Relaxed structures from a DFT study of Cu on Co's site at the prismatic ⟨a⟩ edge dislocation in Co (P63/mmc)

They can include metastable forms and reference structures, such as a clean host or a free molecule. Learned potentials proposed many of the starting structures, and made any amorphous part.

The defect in the dipole's cell (Co647Cu, net moment 1071.2 μB), relaxed in RPBE with the first 414 atoms held:
648
Lattice="34.2018 0 0 1.196 26.1624 0 0 0 8.156" pbc="T T T"
Co 28.325 1.156 0.001
Co 30.947 1.248 0.001
Co 17.907 1.325 0.001
Co 15.282 1.448 0.001
Co 33.582 1.363 0.001
Co 2.027 1.491 0.001
Co 4.681 1.609 0.001
Co 12.645 1.569 0.001
Co 7.336 1.68 0.001
Co 10.004 1.654 0.001
Co 21.863 3.33 0.001
Co 24.433 3.286 0.001
Co 27.003 3.29 0.001
Co 29.584 3.343 0.001
Co 19.279 3.416 0.001
Co 32.184 3.433 0.001
Co 0.604 3.548 0.001
Co 16.681 3.523 0.001
Co 14.055 3.643 0.001
Co 3.256 3.677 0.001
Co 5.948 3.788 0.001
Co 8.689 3.794 0.001
Co 11.393 3.764 0.001
Co 20.625 5.539 0.001
Co 23.17 5.476 0.001
Co 25.712 5.454 0
Co 28.258 5.478 0
Co 30.814 5.542 0
Co 18.069 5.632 0.001
Co 33.387 5.639 0
Co 15.489 5.74 0.001
Co 1.791 5.756 0
Co 4.462 5.893 0
Co 12.86 5.859 0.001
Co 7.307 5.96 0.001
Co 10.089 5.976 0.001
Co 24.451 7.643 0
Co 26.961 7.641 0
Co 21.945 7.691 0.001
Co 29.471 7.686 0
Co 19.448 7.778 0.001
Co 31.973 7.774 0
Co 16.964 7.889 0.001
Co 34.456 7.896 0.001
Co 14.511 8.026 0.001
Co 2.693 8.055 0.001
Co 12.108 8.194 0.001
Co 5.075 8.252 0.001
Co 7.418 8.374 0.002
Co 9.756 8.363 0.001
Co 33.101 10.05 0.001
Co 1.332 10.203 0.001
Co 15.864 10.191 0.001
Co 13.442 10.341 0.001
Co 3.75 10.373 0.001
Co 6.172 10.517 0.001
Co 11.025 10.488 0.001
Co 8.597 10.565 0.001
Co 34.24 12.359 0.001
Co 2.466 12.515 0.001
Co 14.72 12.501 0.001
Co 4.905 12.645 0.001
Co 12.286 12.629 0.001
Co 7.365 12.718 0.001
Co 9.833 12.71 0.001
Co 1.202 14.665 0.001
Co 3.648 14.791 0.001
Co 13.531 14.785 0.001
Co 6.114 14.875 0.001
Co 8.594 14.902 0.001
Co 11.071 14.87 0.001
Co 2.369 16.935 0.001
Co 4.845 17.024 0.001
Co 12.322 17.026 0.001
Co 7.337 17.072 0.001
Co 9.833 17.072 0.001
Co 1.031 19.062 0.001
Co 3.535 19.158 0.001
Co 6.054 19.223 0.001
Co 8.577 19.248 0.001
Co 11.097 19.229 0.001
Co 13.61 19.169 0.001
Co 2.163 21.256 0.001
Co 4.732 21.344 0.001
Co 14.95 21.284 0.001
Co 7.291 21.399 0.001
Co 9.845 21.406 0.001
Co 12.396 21.365 0.001
Co 34.966 23.315 0.001
Co 3.377 23.429 0.001
Co 5.975 23.517 0.001
Co 11.141 23.542 0.001
Co 13.726 23.47 0.001
Co 8.561 23.56 0.001
Co 17.711 25.425 0.001
Co 33.546 25.354 0.001
Co 1.986 25.481 0.001
Co 15.089 25.548 0.001
Co 4.62 25.599 0.001
Co 12.473 25.646 0.001
Co 7.243 25.683 0.001
Co 9.857 25.705 0.001
Co 29.657 0.562 2.04
Co 16.566 0.744 2.04
Co 32.291 0.679 2.04
Co 0.731 0.806 2.04
Co 3.376 0.924 2.04
Co 13.939 0.867 2.04
Co 6.025 1.021 2.04
Co 8.662 1.047 2.04
Co 11.309 0.97 2.04
Co 23.138 2.623 2.04
Co 25.718 2.604 2.04
Co 28.304 2.644 2.04
Co 20.552 2.698 2.04
Co 30.901 2.732 2.04
Co 17.96 2.802 2.04
Co 33.513 2.845 2.04
Co 15.352 2.922 2.04
Co 1.942 2.969 2.04
Co 12.724 3.042 2.04
Co 4.597 3.087 2.04
Co 10.064 3.137 2.04
Co 7.308 3.195 2.04
Co 21.884 4.802 2.04
Co 24.435 4.759 2.039
Co 26.988 4.764 2.04
Co 29.547 4.817 2.04
Co 19.329 4.884 2.04
Co 32.116 4.905 2.04
Co 0.498 5.011 2.04
Co 16.766 4.986 2.04
Co 3.113 5.12 2.04
Co 14.178 5.092 2.04
Co 5.794 5.2 2.04
Co 8.76 5.176 2.04
Co 11.54 5.184 2.04
Co 23.183 6.936 2.039
Co 25.704 6.915 2.039
Co 28.227 6.94 2.039
Co 20.671 6.998 2.04
Co 30.746 7.003 2.039
Co 18.172 7.089 2.04
Co 33.251 7.098 2.04
Co 1.523 7.213 2.04
Co 15.695 7.195 2.04
Co 3.937 7.349 2.04
Co 13.263 7.314 2.04
Co 10.896 7.438 2.04
Co 6.281 7.463 2.041
Co 8.582 7.479 2.041
Co 31.914 9.225 2.04
Co 17.037 9.339 2.04
Co 34.367 9.346 2.04
Co 2.593 9.495 2.04
Co 14.605 9.47 2.04
Co 12.192 9.616 2.04
Co 5.001 9.655 2.04
Co 9.791 9.741 2.04
Co 7.399 9.761 2.041
Co 33.081 11.494 2.04
Co 1.31 11.644 2.04
Co 15.879 11.634 2.04
Co 3.734 11.798 2.04
Co 13.454 11.774 2.04
Co 6.161 11.919 2.04
Co 11.028 11.897 2.04
Co 8.596 11.958 2.04
Co 34.246 13.8 2.04
Co 14.705 13.942 2.04
Co 2.472 13.952 2.04
Co 4.911 14.076 2.04
Co 7.362 14.142 2.04
Co 9.819 14.136 2.04
Co 12.267 14.062 2.04
Co 1.183 16.109 2.04
Co 3.635 16.233 2.04
Co 13.528 16.227 2.04
Co 6.105 16.314 2.04
Co 8.584 16.34 2.04
Co 11.061 16.309 2.04
Co 2.308 18.386 2.04
Co 4.811 18.475 2.04
Co 7.321 18.523 2.04
Co 9.83 18.522 2.04
Co 12.336 18.475 2.04
Co 35.093 20.521 2.04
Co 3.465 20.619 2.04
Co 13.654 20.628 2.04
Co 6.022 20.685 2.04
Co 8.568 20.71 2.04
Co 11.11 20.689 2.04
Co 33.674 22.612 2.04
Co 2.094 22.727 2.04
Co 4.695 22.818 2.04
Co 12.416 22.836 2.04
Co 14.999 22.752 2.04
Co 7.276 22.873 2.04
Co 9.846 22.879 2.04
Co 32.25 24.669 2.04
Co 16.37 24.843 2.04
Co 34.897 24.797 2.04
Co 3.33 24.912 2.04
Co 5.953 25.005 2.04
Co 8.555 25.049 2.04
Co 11.148 25.03 2.04
Co 13.756 24.95 2.04
Co 28.325 1.156 4.079
Co 30.947 1.248 4.079
Co 17.907 1.325 4.079
Co 15.282 1.448 4.079
Co 33.582 1.363 4.079
Co 2.027 1.491 4.079
Co 4.681 1.609 4.079
Co 12.645 1.569 4.079
Co 7.336 1.68 4.079
Co 10.004 1.654 4.079
Co 21.863 3.33 4.079
Co 24.433 3.286 4.079
Co 27.003 3.29 4.079
Co 29.584 3.343 4.079
Co 19.279 3.416 4.079
Co 32.184 3.433 4.079
Co 0.604 3.548 4.078
Co 16.681 3.523 4.079
Co 14.055 3.643 4.079
Co 3.256 3.677 4.079
Co 5.948 3.788 4.079
Co 8.689 3.794 4.079
Co 11.393 3.764 4.079
Co 20.625 5.539 4.079
Co 23.17 5.476 4.079
Co 25.712 5.454 4.078
Co 28.258 5.478 4.078
Co 30.814 5.542 4.078
Co 18.069 5.632 4.079
Co 33.387 5.639 4.078
Co 15.489 5.74 4.079
Co 1.791 5.756 4.078
Co 4.462 5.893 4.078
Co 12.86 5.859 4.079
Co 7.307 5.96 4.079
Co 10.089 5.976 4.079
Co 24.451 7.643 4.078
Co 26.961 7.641 4.078
Co 21.945 7.691 4.079
Co 29.471 7.686 4.078
Co 19.448 7.778 4.079
Co 31.973 7.774 4.078
Co 16.964 7.889 4.079
Co 34.456 7.897 4.079
Co 14.511 8.026 4.079
Co 2.693 8.055 4.079
Co 12.108 8.194 4.079
Co 5.075 8.252 4.079
Co 7.418 8.374 4.08
Co 9.756 8.363 4.079
Co 33.101 10.05 4.079
Co 1.332 10.203 4.079
Co 15.864 10.191 4.079
Co 13.442 10.341 4.079
Co 3.75 10.373 4.079
Co 6.172 10.517 4.079
Co 11.025 10.488 4.079
Co 8.597 10.565 4.079
Co 34.24 12.359 4.079
Co 2.466 12.515 4.079
Co 14.72 12.501 4.079
Co 4.905 12.645 4.079
Co 12.286 12.629 4.079
Co 7.365 12.718 4.079
Co 9.833 12.71 4.079
Co 1.202 14.665 4.079
Co 3.648 14.791 4.079
Co 13.531 14.785 4.079
Co 6.114 14.875 4.079
Co 8.594 14.902 4.079
Co 11.071 14.87 4.079
Co 2.369 16.935 4.079
Co 4.845 17.024 4.079
Co 12.322 17.026 4.079
Co 7.337 17.072 4.079
Co 9.833 17.072 4.079
Co 1.031 19.062 4.079
Co 3.535 19.158 4.079
Co 6.054 19.223 4.079
Co 8.577 19.248 4.079
Co 11.097 19.229 4.079
Co 13.61 19.169 4.079
Co 2.163 21.256 4.079
Co 4.732 21.344 4.079
Co 14.95 21.284 4.079
Co 7.291 21.399 4.079
Co 9.845 21.406 4.079
Co 12.396 21.365 4.079
Co 34.966 23.315 4.079
Co 3.377 23.429 4.079
Co 5.975 23.517 4.079
Co 11.141 23.542 4.079
Co 13.726 23.47 4.079
Co 8.561 23.56 4.079
Co 17.711 25.425 4.079
Co 33.546 25.354 4.079
Co 1.986 25.481 4.079
Co 15.089 25.548 4.079
Co 4.62 25.599 4.079
Co 12.473 25.646 4.079
Co 7.243 25.683 4.079
Co 9.857 25.705 4.079
Co 29.657 0.562 6.118
Co 16.566 0.744 6.118
Co 32.291 0.679 6.118
Co 0.731 0.806 6.118
Co 3.376 0.924 6.118
Co 13.939 0.867 6.118
Co 6.025 1.021 6.118
Co 8.662 1.047 6.118
Co 11.309 0.97 6.118
Co 23.138 2.623 6.118
Co 25.718 2.604 6.118
Co 28.304 2.644 6.118
Co 20.552 2.698 6.118
Co 30.901 2.732 6.118
Co 17.96 2.802 6.118
Co 33.513 2.845 6.118
Co 15.352 2.922 6.118
Co 1.942 2.969 6.118
Co 12.724 3.042 6.118
Co 4.597 3.087 6.118
Co 10.064 3.137 6.118
Co 7.308 3.195 6.118
Co 21.884 4.802 6.118
Co 24.435 4.759 6.117
Co 26.988 4.764 6.118
Co 29.547 4.817 6.118
Co 19.329 4.884 6.118
Co 32.116 4.905 6.118
Co 0.498 5.011 6.118
Co 16.766 4.986 6.118
Co 3.113 5.12 6.118
Co 14.178 5.092 6.118
Co 5.794 5.2 6.118
Co 8.76 5.176 6.118
Co 11.54 5.184 6.118
Co 23.183 6.936 6.117
Co 25.704 6.915 6.117
Co 28.227 6.94 6.117
Co 20.671 6.998 6.118
Co 30.746 7.003 6.117
Co 18.172 7.089 6.118
Co 33.251 7.098 6.118
Co 1.523 7.213 6.118
Co 15.695 7.195 6.118
Co 3.937 7.349 6.118
Co 13.263 7.314 6.118
Co 10.896 7.438 6.118
Co 6.281 7.463 6.119
Co 8.582 7.479 6.119
Co 31.914 9.225 6.118
Co 17.037 9.339 6.118
Co 34.367 9.346 6.118
Co 2.593 9.495 6.118
Co 14.605 9.47 6.118
Co 12.192 9.616 6.118
Co 5.001 9.655 6.118
Co 9.791 9.741 6.118
Co 7.399 9.761 6.119
Co 33.081 11.494 6.118
Co 1.31 11.644 6.118
Co 15.879 11.634 6.118
Co 3.734 11.798 6.118
Co 13.454 11.774 6.118
Co 6.161 11.919 6.118
Co 11.028 11.897 6.118
Co 8.596 11.958 6.118
Co 34.246 13.8 6.118
Co 14.705 13.942 6.118
Co 2.472 13.952 6.118
Co 4.911 14.076 6.118
Co 7.362 14.142 6.118
Co 9.819 14.136 6.118
Co 12.267 14.062 6.118
Co 1.183 16.109 6.118
Co 3.635 16.233 6.118
Co 13.528 16.227 6.118
Co 6.105 16.314 6.118
Co 8.584 16.34 6.118
Co 11.061 16.309 6.118
Co 2.308 18.386 6.118
Co 4.811 18.475 6.118
Co 7.321 18.523 6.118
Co 9.83 18.522 6.118
Co 12.336 18.475 6.118
Co 35.093 20.521 6.118
Co 3.465 20.619 6.118
Co 13.654 20.628 6.118
Co 6.022 20.685 6.118
Co 8.568 20.71 6.118
Co 11.11 20.689 6.118
Co 33.674 22.612 6.118
Co 2.094 22.727 6.118
Co 4.695 22.818 6.118
Co 12.416 22.836 6.118
Co 14.999 22.752 6.118
Co 7.276 22.873 6.118
Co 9.846 22.879 6.118
Co 32.25 24.669 6.118
Co 16.37 24.843 6.118
Co 34.897 24.797 6.118
Co 3.33 24.912 6.118
Co 5.953 25.005 6.118
Co 8.555 25.049 6.118
Co 11.148 25.03 6.118
Co 13.756 24.95 6.118
Co 23.13 1.137 0.001
Co 25.724 1.115 0.001
Co 20.521 1.219 0.001
Co 25.699 9.823 0
Co 28.178 9.848 0
Co 20.754 9.94 0.001
Co 23.221 9.856 0.001
Co 30.647 9.927 0
Co 18.301 10.057 0.001
Co 26.921 12.02 0
Co 22.015 12.105 0.001
Co 29.372 12.084 0
Co 19.578 12.227 0.001
Co 31.811 12.206 0.001
Co 17.148 12.363 0.001
Co 25.688 14.203 0.001
Co 28.122 14.242 -0.001
Co 20.831 14.398 -0.001
Co 30.55 14.36 0
Co 18.405 14.535 0.001
Co 32.974 14.515 0.001
Co 15.973 14.668 0.001
Co 26.887 16.4 0.004
Co 29.284 16.503 0.002
Co 22.096 16.555 0.003
Co 19.682 16.7 0.001
Co 31.692 16.663 0
Co 17.248 16.829 0.001
Co 34.119 16.813 0.001
Co 14.794 16.941 0.001
Co 30.353 18.808 0.003
Co 32.763 18.947 0.001
Co 18.589 18.973 0.002
Co 16.11 19.079 0.001
Co 25.485 20.982 0.003
Co 28.478 20.966 0.003
Co 31.163 21.04 0
Co 20.097 21.077 0.002
Co 33.78 21.15 0.001
Co 17.512 21.182 0.001
Co 24.208 23.038 0
Co 26.957 22.962 0.001
Co 21.546 23.135 0.001
Co 29.677 23.073 0.001
Co 18.923 23.248 0.001
Co 32.334 23.191 0.001
Co 16.318 23.367 0.001
Co 25.616 25.12 0.001
Co 28.249 25.138 0.001
Co 22.965 25.202 0.001
Co 30.9 25.236 0.001
Co 20.333 25.306 0.001
Co 21.804 0.523 2.04
Co 24.421 0.461 2.04
Co 27.034 0.478 2.04
Co 19.187 0.623 2.04
Co 21.959 9.14 2.04
Co 24.448 9.092 2.039
Co 26.945 9.09 2.039
Co 29.437 9.137 2.039
Co 19.488 9.227 2.04
Co 23.211 11.296 2.039
Co 25.689 11.261 2.039
Co 28.169 11.287 2.039
Co 20.751 11.381 2.04
Co 30.635 11.368 2.039
Co 18.31 11.501 2.04
Co 24.452 13.445 2.039
Co 26.918 13.445 2.039
Co 21.998 13.539 2.039
Co 29.377 13.515 2.039
Co 31.818 13.644 2.04
Co 19.565 13.668 2.04
Co 17.136 13.807 2.04
Co 25.683 15.596 2.038
Co 28.114 15.643 2.039
Co 23.262 15.664 2.039
Co 20.843 15.828 2.039
Co 30.535 15.784 2.039
Co 18.421 15.98 2.04
Co 32.953 15.955 2.04
Co 15.982 16.113 2.04
Cu 24.536 17.818 2.039
Co 26.895 17.795 2.039
Co 29.215 17.907 2.039
Co 22.162 17.975 2.04
Co 19.777 18.147 2.039
Co 31.598 18.1 2.04
Co 17.316 18.279 2.04
Co 34.03 18.263 2.04
Co 14.834 18.39 2.04
Co 24.147 20.238 2.04
Co 26.955 20.212 2.04
Co 21.417 20.309 2.039
Co 29.81 20.268 2.04
Co 18.787 20.429 2.04
Co 32.485 20.404 2.04
Co 16.209 20.536 2.04
Co 22.874 22.417 2.039
Co 25.576 22.371 2.04
Co 28.322 22.377 2.04
Co 20.219 22.527 2.04
Co 31.019 22.483 2.04
Co 17.595 22.646 2.04
Co 24.271 24.519 2.04
Co 26.938 24.483 2.04
Co 21.625 24.608 2.04
Co 29.595 24.552 2.04
Co 18.993 24.722 2.04
Co 23.13 1.137 4.079
Co 25.724 1.115 4.079
Co 20.521 1.219 4.079
Co 25.699 9.823 4.078
Co 28.178 9.848 4.078
Co 20.754 9.94 4.079
Co 23.221 9.856 4.078
Co 30.647 9.927 4.079
Co 18.301 10.057 4.079
Co 24.464 12.026 4.08
Co 26.921 12.02 4.078
Co 22.015 12.105 4.078
Co 29.372 12.084 4.078
Co 19.578 12.227 4.079
Co 31.811 12.206 4.079
Co 17.148 12.363 4.079
Co 25.689 14.203 4.077
Co 28.122 14.242 4.079
Co 23.255 14.263 4.079
Co 20.831 14.398 4.08
Co 30.55 14.36 4.078
Co 18.405 14.535 4.079
Co 32.974 14.515 4.079
Co 15.973 14.668 4.079
Co 24.495 16.419 4.1
Co 26.887 16.4 4.074
Co 29.284 16.503 4.076
Co 22.096 16.555 4.075
Co 19.682 16.7 4.078
Co 31.692 16.663 4.079
Co 17.248 16.829 4.079
Co 34.119 16.813 4.079
Co 14.795 16.941 4.079
Co 25.716 18.684 4.094
Co 28.014 18.701 4.091
Co 23.397 18.758 4.08
Co 30.353 18.808 4.076
Co 21.024 18.854 4.084
Co 32.763 18.947 4.079
Co 18.589 18.973 4.078
Co 16.11 19.08 4.079
Co 22.727 21 4.081
Co 25.485 20.983 4.076
Co 28.478 20.967 4.078
Co 31.163 21.04 4.08
Co 20.097 21.077 4.078
Co 33.78 21.15 4.079
Co 17.512 21.182 4.079
Co 24.208 23.038 4.079
Co 26.958 22.962 4.079
Co 21.546 23.135 4.078
Co 29.677 23.073 4.079
Co 18.923 23.248 4.079
Co 32.334 23.191 4.079
Co 16.318 23.367 4.079
Co 25.616 25.12 4.079
Co 28.249 25.138 4.079
Co 22.965 25.202 4.079
Co 30.9 25.236 4.079
Co 20.334 25.306 4.079
Co 21.804 0.523 6.118
Co 24.422 0.46 6.118
Co 27.034 0.477 6.118
Co 19.187 0.623 6.118
Co 21.959 9.14 6.118
Co 24.448 9.092 6.117
Co 26.945 9.091 6.117
Co 29.437 9.137 6.117
Co 19.488 9.227 6.118
Co 23.211 11.295 6.117
Co 25.689 11.261 6.117
Co 28.169 11.287 6.117
Co 20.752 11.382 6.118
Co 30.635 11.368 6.117
Co 18.31 11.502 6.118
Co 26.917 13.443 6.117
Co 21.997 13.537 6.117
Co 24.45 13.452 6.117
Co 29.378 13.514 6.117
Co 31.818 13.644 6.118
Co 19.564 13.669 6.117
Co 17.136 13.807 6.118
Co 25.687 15.598 6.117
Co 28.113 15.644 6.117
Co 23.261 15.676 6.117
Co 20.844 15.832 6.117
Co 30.536 15.783 6.117
Co 18.421 15.979 6.117
Co 32.953 15.955 6.118
Co 15.982 16.113 6.118
Co 24.531 17.805 6.116
Co 26.873 17.783 6.117
Co 29.22 17.9 6.117
Co 22.182 17.973 6.117
Co 19.773 18.144 6.117
Co 31.595 18.103 6.118
Co 17.319 18.28 6.118
Co 34.03 18.263 6.118
Co 14.834 18.39 6.118
Co 24.164 20.198 6.118
Co 26.947 20.205 6.117
Co 21.413 20.31 6.117
Co 29.805 20.263 6.118
Co 18.788 20.428 6.117
Co 32.485 20.404 6.118
Co 16.209 20.536 6.118
Co 22.876 22.415 6.117
Co 25.577 22.369 6.118
Co 28.323 22.371 6.118
Co 20.22 22.526 6.117
Co 31.018 22.482 6.118
Co 17.596 22.646 6.118
Co 24.271 24.518 6.117
Co 26.938 24.481 6.118
Co 21.627 24.604 6.118
Co 29.595 24.551 6.118
Co 18.993 24.722 6.118
Co 24.494 16.419 8.134
Co 25.716 18.684 8.141
Co 28.014 18.701 8.142
Co 21.024 18.855 8.15
Co 24.464 12.026 8.155
Co 23.255 14.263 8.155
Co 23.397 18.759 8.154
Co 22.726 21 8.153
